Relaxed structures: Fm-3m YH2(111) on R-3c Ga2O3(0001)

7 cells of YH2(111) on 4 of Ga2O3(0001), with [12-3] along [1-210]; the film is strained by +2.7% and +2.7% in the plane and −0.7% along its normal. The learned potential PET-MAD placed the film on the substrate, for up to three pairs of terminations. DFT then relaxed up to 6 Å on each side of the interface, with the rest of the substrate held and the rest of the film rigid, and the same atoms of each slab alone.

The interface (64 Ga, 56 H, 96 O and 28 Y atoms), relaxed in r2SCAN+rVV10:
244
Lattice="9.971 0 0 -4.9855 8.6351 0 0 0 43.2" pbc="T T F"
Ga 0 2.878 7.435
Ga 4.985 2.878 7.435
Ga -2.493 7.196 7.435
Ga 2.492 7.196 7.435
O 1.554 0.06 7.569
O 6.54 0.06 7.569
O 4.155 1.317 7.57
O 9.14 1.317 7.57
O 1.766 2.94 7.568
O 6.752 2.94 7.568
O -0.939 4.377 7.569
O 4.047 4.377 7.569
O 1.662 5.634 7.57
O 6.647 5.634 7.57
O -0.726 7.258 7.568
O 4.259 7.258 7.568
Ga 2.492 1.438 8.458
Ga 7.477 1.438 8.458
Ga -0.001 5.756 8.458
Ga 4.984 5.756 8.458
Ga -0.001 0 8.812
Ga 4.985 0 8.812
Ga -2.493 4.318 8.812
Ga 2.492 4.318 8.812
O 3.268 0.106 9.808
O 8.253 0.106 9.808
O 0.952 1.434 9.809
O 5.938 1.434 9.809
O 3.258 2.776 9.808
O 8.244 2.776 9.808
O 0.775 4.424 9.808
O 5.761 4.424 9.808
O -1.541 5.751 9.809
O 3.445 5.751 9.809
O 0.765 7.094 9.808
O 5.751 7.094 9.808
Ga -0.001 2.879 10.665
Ga 4.985 2.879 10.665
Ga -2.494 7.196 10.665
Ga 2.492 7.196 10.665
Ga 2.493 1.44 11.228
Ga 7.478 1.44 11.228
Ga 0 5.757 11.228
Ga 4.985 5.757 11.228
O -0.756 1.568 12.059
O 4.229 1.568 12.059
O 1.513 2.878 12.059
O 6.498 2.878 12.059
O -0.756 4.188 12.059
O 4.229 4.188 12.059
O -3.249 5.886 12.059
O 1.736 5.886 12.059
O -0.98 7.196 12.059
O 4.005 7.196 12.059
O -3.249 8.506 12.059
O 1.736 8.506 12.059
Ga 0 0 12.883
Ga 4.985 0 12.883
Ga -2.493 4.318 12.883
Ga 2.493 4.318 12.883
Ga 0 2.878 13.471
Ga 4.986 2.878 13.471
Ga -2.493 7.196 13.471
Ga 2.493 7.196 13.471
O 3.473 0 14.296
O 8.458 0 14.296
O 0.756 1.31 14.296
O 5.742 1.31 14.296
O -1.736 3.008 14.296
O 3.249 3.008 14.296
O 0.98 4.318 14.296
O 5.966 4.318 14.296
O -1.736 5.628 14.296
O 3.249 5.628 14.296
O -4.229 7.325 14.296
O 0.756 7.325 14.296
Ga 2.493 1.439 15.12
Ga 7.478 1.439 15.12
Ga 0 5.757 15.12
Ga 4.986 5.757 15.12
Ga 0 0 15.708
Ga 4.985 0 15.708
Ga -2.493 4.318 15.708
Ga 2.493 4.318 15.708
O 1.736 0.129 16.532
O 6.722 0.129 16.532
O 4.005 1.439 16.532
O 8.991 1.439 16.532
O 1.736 2.749 16.532
O 6.722 2.749 16.532
O -0.756 4.447 16.532
O 4.229 4.447 16.532
O 1.513 5.757 16.532
O 6.498 5.757 16.532
O -0.756 7.067 16.532
O 4.229 7.067 16.532
Ga 0 2.878 17.357
Ga 4.986 2.878 17.357
Ga -2.493 7.196 17.357
Ga 2.493 7.196 17.357
Ga 2.493 1.439 17.945
Ga 7.478 1.439 17.945
Ga 0 5.757 17.945
Ga 4.986 5.757 17.945
O 0.756 1.592 18.726
O -3.985 7.185 18.725
O 3.229 8.494 18.726
O 5.724 1.544 18.775
O -1.562 2.907 18.793
O 3.459 2.905 18.775
O 0.729 4.187 18.786
O 5.771 4.187 18.774
O 3.25 5.83 18.793
O -1.724 5.912 18.785
O 0.997 7.171 18.785
O -1.687 8.536 18.794
Ga 0 0 19.463
Ga 2.439 4.318 19.637
Ga -2.467 4.365 19.636
Ga 0.031 8.585 19.631
Ga 4.984 2.881 20.041
Ga -0.013 2.935 20.217
Ga -2.439 7.18 20.217
Ga 2.454 7.157 20.22
O 1.555 0.014 20.863
O 9.18 1.343 20.863
O 4.221 7.281 20.865
O 6.478 0.033 21.017
O 1.772 3.01 21.02
O 6.705 5.599 21.017
O -1.001 4.348 21.076
O 1.72 5.597 21.075
O -0.722 7.335 21.074
O 4.257 1.514 21.207
O 6.543 2.939 21.188
O 4.153 4.2 21.192
Ga 2.46 1.384 21.887
Ga 7.537 1.447 21.888
Ga 4.956 5.805 21.902
Ga 9.967 0.001 22.155
Ga 0 5.76 22.258
Ga 2.374 4.272 22.503
Ga -2.475 4.449 22.501
Ga 0.099 8.562 22.502
Ga 4.981 2.878 22.748
O 8.33 0.164 23.028
O 0.954 1.34 23.028
O 5.663 7.145 23.035
O 3.348 0.23 23.205
O 8.095 2.794 23.205
O 3.498 5.629 23.204
O 0.715 4.287 23.37
O -1.634 5.878 23.369
O 0.916 7.117 23.364
O 5.861 4.338 23.54
O 5.786 1.393 23.571
O 3.295 2.942 23.583
Ga -0.128 2.573 23.897
Ga 2.814 7.249 23.899
Ga -2.699 7.462 23.903
Y 3.589 1.248 25.363
Y 7.121 2.471 25.379
Y 4.273 4.917 25.356
H 4.996 2.885 25.63
H -1.375 4.116 25.58
H 2.114 5.388 25.582
H -0.725 7.775 25.575
H 7.782 0.48 25.789
H 1.524 1.657 25.791
H 5.668 6.491 25.791
Y -4.975 8.632 25.915
Y 0.762 3.746 26.137
Y -2.111 6.111 26.146
Y 1.369 7.419 26.154
H 5.602 0.89 26.571
H 2.959 3.352 26.57
H 6.418 4.403 26.57
H -0.626 2.066 26.779
H 0.001 5.754 26.817
H 3.514 7.085 26.785
H -2.906 8.136 26.787
H 3.57 1.282 28.108
H 7.092 2.446 28.112
H 4.32 4.915 28.112
H 0.011 0.003 28.172
H 0.729 3.688 28.303
H -2.139 6.17 28.31
H 1.446 7.411 28.315
Y 5.658 0.839 28.944
Y 2.893 3.318 28.942
Y 6.42 4.482 28.944
Y -0.761 2.051 28.964
Y 0.008 5.761 29.03
Y 3.598 6.947 28.963
Y -2.818 8.271 28.962
H 7.828 0.393 29.637
H 1.421 1.673 29.635
H 4.993 2.88 29.616
H 5.736 6.577 29.634
H -1.432 4.103 29.652
H 2.162 5.339 29.654
H -0.702 7.833 29.657
H 5.715 0.829 31.184
H -0.695 2.062 31.184
H 2.866 3.296 31.184
H 6.427 4.529 31.184
H 0.017 5.763 31.184
H 3.578 6.997 31.184
H -2.832 8.23 31.184
Y 7.853 0.416 31.907
Y 1.443 1.649 31.907
Y 5.004 2.883 31.907
Y -1.406 4.117 31.907
Y 2.155 5.35 31.907
Y 5.716 6.584 31.907
Y -0.694 7.817 31.907
H 0.017 0.005 32.647
H 3.578 1.239 32.647
H 7.139 2.473 32.647
H 0.729 3.706 32.647
H 4.29 4.94 32.647
H -2.12 6.173 32.647
H 1.441 7.407 32.647
H 7.851 0.414 34.209
H 1.441 1.648 34.209
H 5.002 2.881 34.209
H -1.408 4.115 34.209
H 2.153 5.349 34.209
H 5.714 6.582 34.209
H -0.696 7.816 34.209
Y 0.02 0.003 34.834
Y 3.581 1.237 34.834
Y 7.142 2.47 34.834
Y 0.732 3.704 34.834
Y 4.293 4.937 34.834
Y -2.117 6.171 34.834
Y 1.444 7.405 34.834
H 5.716 0.832 35.732
H -0.694 2.065 35.732
H 2.867 3.299 35.732
H 6.428 4.532 35.732
H 0.018 5.766 35.732
H 3.579 6.999 35.732
H -2.831 8.233 35.732

The strained slab of Fm-3m YH2(111) alone (56 H and 28 Y atoms), relaxed in r2SCAN+rVV10:
84
Lattice="9.971 0 0 -4.9855 8.6351 0 0 0 24" pbc="T T F"
H 7.842 0.412 6.738
H 1.433 1.645 6.738
H 4.994 2.879 6.738
H -1.416 4.112 6.738
H 2.145 5.346 6.738
H 5.706 6.579 6.738
H -0.704 7.813 6.738
Y 3.568 1.231 7.65
Y 7.13 2.465 7.65
Y 0.72 3.698 7.65
Y 4.281 4.932 7.65
Y -2.129 6.166 7.65
Y 1.432 7.399 7.65
Y -4.978 8.633 7.65
H 5.706 0.822 8.222
H -0.704 2.055 8.222
H 2.858 3.289 8.222
H 6.419 4.523 8.222
H 0.009 5.756 8.222
H 3.57 6.99 8.222
H -2.84 8.223 8.222
H 0.008 0.004 9.813
H 3.569 1.238 9.813
H 7.13 2.471 9.813
H 0.72 3.705 9.813
H 4.281 4.939 9.813
H -2.129 6.172 9.813
H 1.432 7.406 9.813
Y 5.707 0.826 10.506
Y -0.702 2.06 10.506
Y 2.859 3.293 10.506
Y 6.42 4.527 10.506
Y 0.01 5.76 10.506
Y 3.571 6.994 10.506
Y -2.839 8.227 10.506
H 7.847 0.409 11.261
H 1.437 1.642 11.261
H 4.998 2.876 11.261
H -1.412 4.11 11.261
H 2.149 5.343 11.261
H 5.71 6.577 11.261
H -0.7 7.81 11.261
H 5.697 0.826 12.762
H -0.713 2.059 12.762
H 2.848 3.293 12.762
H 6.409 4.526 12.762
H -0.001 5.76 12.762
H 3.56 6.993 12.762
H -2.849 8.227 12.762
Y 7.835 0.412 13.485
Y 1.425 1.646 13.485
Y 4.986 2.88 13.485
Y -1.424 4.113 13.485
Y 2.137 5.347 13.485
Y 5.698 6.58 13.485
Y -0.712 7.814 13.485
H -0.001 0.002 14.224
H 3.56 1.236 14.224
H 7.121 2.469 14.224
H 0.711 3.703 14.224
H 4.272 4.936 14.224
H -2.138 6.17 14.224
H 1.423 7.404 14.224
H 7.833 0.411 15.786
H 1.423 1.645 15.786
H 4.984 2.878 15.786
H -1.426 4.112 15.786
H 2.135 5.345 15.786
H 5.697 6.579 15.786
H -0.713 7.813 15.786
Y 0.002 0 16.412
Y 3.563 1.233 16.412
Y 7.124 2.467 16.412
Y 0.714 3.7 16.412
Y 4.275 4.934 16.412
Y -2.135 6.168 16.412
Y 1.426 7.401 16.412
H 5.698 0.828 17.309
H -0.712 2.062 17.309
H 2.849 3.295 17.309
H 6.41 4.529 17.309
H 0 5.763 17.309
H 3.561 6.996 17.309
H -2.849 8.23 17.309
